Relaxed surfaces of SbCu3 (Pmmn)

Miller indices refer to the conventional cell with roughly a = 5.5 Å, b = 4.3 Å, c = 4.8 Å. A slab's termination, or an adsorbate's site, needn't be the most stable one. Unless it was free, the lattice is the bulk crystal's, which may come from another functional.

A (001) slab (12 Cu and 4 Sb atoms), relaxed in RPBE:
16
Lattice="4.3246 0 0 0 5.516 0 0 0 23.2111" pbc="T T F"
Sb 0 0 7.163
Cu 0 2.758 7.651
Cu 2.162 1.383 8.202
Cu 2.162 4.133 8.202
Cu 0 1.303 9.728
Cu 0 4.213 9.728
Cu 2.162 0 10.44
Sb 2.162 2.758 10.788
Sb 0 0 12.423
Cu 0 2.758 12.771
Cu 2.162 1.455 13.483
Cu 2.162 4.061 13.483
Cu 0 1.375 15.009
Cu 0 4.141 15.009
Cu 2.162 0 15.56
Sb 2.162 2.758 16.048

A (001) slab with O added as an adsorbate (24 Cu, 1 O and 8 Sb atoms), relaxed in RPBE with the first 18 atoms held:
33
Lattice="4.3246 5.516 0 -4.3246 5.516 0 0 0 23.2111" pbc="T T F"
Sb 0 0 5.913
Sb 0 5.516 5.913
Cu 0 2.758 6.401
Cu 0 8.274 6.401
Cu -2.162 4.133 6.952
Cu 2.162 4.133 6.952
Cu -2.162 6.899 6.952
Cu 2.162 6.899 6.952
Cu 0 1.303 8.478
Cu 0 4.213 8.478
Cu 0 6.819 8.478
Cu 0 9.729 8.478
Cu -2.162 5.516 9.19
Cu 2.162 5.516 9.19
Sb -2.162 2.758 9.538
Sb 2.162 2.758 9.538
Sb 0 0 11.173
Sb 0 5.516 11.173
Cu 0 2.771 11.483
Cu 0 8.261 11.483
Cu -2.142 4.072 12.245
Cu 2.142 4.072 12.245
Cu -2.142 6.96 12.245
Cu 2.142 6.96 12.245
Cu 0 1.639 13.725
Cu 0 9.393 13.725
Cu 0 4.227 13.827
Cu 0 6.805 13.827
Cu -2.307 5.516 14.406
Cu 2.307 5.516 14.406
Sb -2.162 2.758 14.818
Sb 2.162 2.758 14.818
O 0 0 14.854

A (001) slab with O added as an adsorbate (24 Cu, 1 O and 8 Sb atoms), relaxed in RPBE with the first 18 atoms held:
33
Lattice="4.3246 5.516 0 -4.3246 5.516 0 0 0 23.2111" pbc="T T F"
Sb 0 0 5.913
Sb 0 5.516 5.913
Cu 0 2.758 6.401
Cu 0 8.274 6.401
Cu -2.162 4.133 6.952
Cu 2.162 4.133 6.952
Cu -2.162 6.899 6.952
Cu 2.162 6.899 6.952
Cu 0 1.303 8.478
Cu 0 4.213 8.478
Cu 0 6.819 8.478
Cu 0 9.729 8.478
Cu -2.162 5.516 9.19
Cu 2.162 5.516 9.19
Sb -2.162 2.758 9.538
Sb 2.162 2.758 9.538
Sb 0 0 11.173
Sb 0 5.516 11.173
Cu 0.023 8.255 11.442
Cu 0.01 2.736 11.557
Cu 2.137 4.096 12.224
Cu -2.132 6.993 12.244
Cu -2.125 4.023 12.276
Cu 2.197 6.925 12.271
Cu -0.006 9.669 13.592
Cu 0.162 1.323 13.796
Cu 0.042 4.112 13.785
Cu 0.122 6.995 13.761
Cu -1.977 5.544 14.296
Cu 2.172 5.416 14.425
Sb -2.056 8.279 14.818
Sb -2.243 2.914 15.004
O 3.267 6.753 15.36
